Relaxed crystal structures

LaCoSi (P4/nmm), relaxed in r2SCAN+rVV10:
{"group": "P4/nmm", "origin": 2, "cell": {"a": 4.048, "c": 7.217}, "sites": [["La", "2c", 0.25, 0.25, 0.3099], ["Co", "2a", 0.75, 0.25, 0], ["Si", "2c", 0.25, 0.25, 0.8405]]}

MnCoSi (P63/mmc), relaxed in r2SCAN+rVV10:
{"group": "P6_3/mmc", "cell": {"a": 3.925, "c": 5.17}, "sites": [["Mn", "2a", 0, 0, 0], ["Co", "2d", "1/3", "2/3", 0.75], ["Si", "2c", "1/3", "2/3", 0.25]]}

YMnSi (P4/nmm), relaxed in r2SCAN+rVV10:
{"group": "P4/nmm", "origin": 2, "cell": {"a": 4.01, "c": 7.134}, "sites": [["Y", "2c", 0.25, 0.25, 0.346], ["Mn", "2a", 0.75, 0.25, 0], ["Si", "2c", 0.25, 0.25, 0.7799]]}

MnNiSi (P63/mmc), relaxed in r2SCAN+rVV10:
{"group": "P6_3/mmc", "cell": {"a": 3.946, "c": 5.244}, "sites": [["Mn", "2a", 0, 0, 0], ["Ni", "2d", "1/3", "2/3", 0.75], ["Si", "2c", "1/3", "2/3", 0.25]]}

FeCoSi (P-3m1), relaxed in r2SCAN+rVV10:
{"group": "P-3m1", "cell": {"a": 3.905, "c": 4.82}, "sites": [["Fe", "1a", 0, 0, 0], ["Fe", "1b", 0, 0, 0.5], ["Co", "2d", "1/3", "2/3", 0.1699], ["Si", "2d", "1/3", "2/3", 0.6736]]}

FeCoSi (P-3m1), relaxed in PBE:
{"group": "P-3m1", "cell": {"a": 3.948, "c": 4.871}, "sites": [["Fe", "1a", 0, 0, 0], ["Fe", "1b", 0, 0, 0.5], ["Co", "2d", "1/3", "2/3", 0.175], ["Si", "2d", "1/3", "2/3", 0.6799]]}

FeCoSi (P3m1), relaxed in r2SCAN+rVV10:
{"group": "P3m1", "cell": {"a": 3.911, "c": 4.812}, "sites": [["Fe", "1a", 0, 0, 0], ["Co", "1a", 0, 0, 0.4996], ["Fe", "1b", "1/3", "2/3", 0.1697], ["Co", "1c", "2/3", "1/3", 0.8143], ["Si", "1b", "1/3", "2/3", 0.6725], ["Si", "1c", "2/3", "1/3", 0.3141]]}

MnCoSi (P-3m1), relaxed in r2SCAN+rVV10:
{"group": "P-3m1", "cell": {"a": 3.923, "c": 4.869}, "sites": [["Mn", "1a", 0, 0, 0], ["Mn", "1b", 0, 0, 0.5], ["Co", "2d", "1/3", "2/3", 0.1807], ["Si", "2d", "1/3", "2/3", 0.686]]}

FeRhSi (P-3m1), relaxed in r2SCAN+rVV10:
{"group": "P-3m1", "cell": {"a": 4.108, "c": 5.024}, "sites": [["Fe", "1a", 0, 0, 0], ["Fe", "1b", 0, 0, 0.5], ["Rh", "2d", "1/3", "2/3", 0.1826], ["Si", "2d", "1/3", "2/3", 0.6717]]}

FeRuSi (P3m1), relaxed in r2SCAN+rVV10:
{"group": "P3m1", "cell": {"a": 4.046, "c": 5.056}, "sites": [["Fe", "1a", 0, 0, 0], ["Ru", "1a", 0, 0, 0.4859], ["Fe", "1b", "1/3", "2/3", 0.1628], ["Ru", "1c", "2/3", "1/3", 0.8111], ["Si", "1b", "1/3", "2/3", 0.6723], ["Si", "1c", "2/3", "1/3", 0.2976]]}

FeNiSi (P63/mmc), relaxed in r2SCAN+rVV10:
{"group": "P6_3/mmc", "cell": {"a": 3.943, "c": 4.936}, "sites": [["Fe", "2a", 0, 0, 0], ["Ni", "2c", "1/3", "2/3", 0.25], ["Si", "2d", "1/3", "2/3", 0.75]]}

MnAlSi (P4/nmm), relaxed in r2SCAN+rVV10:
{"group": "P4/nmm", "origin": 2, "cell": {"a": 3.772, "c": 5.842}, "sites": [["Al", "2c", 0.25, 0.25, 0.3112], ["Mn", "2a", 0.75, 0.25, 0], ["Si", "2c", 0.25, 0.25, 0.7334]]}
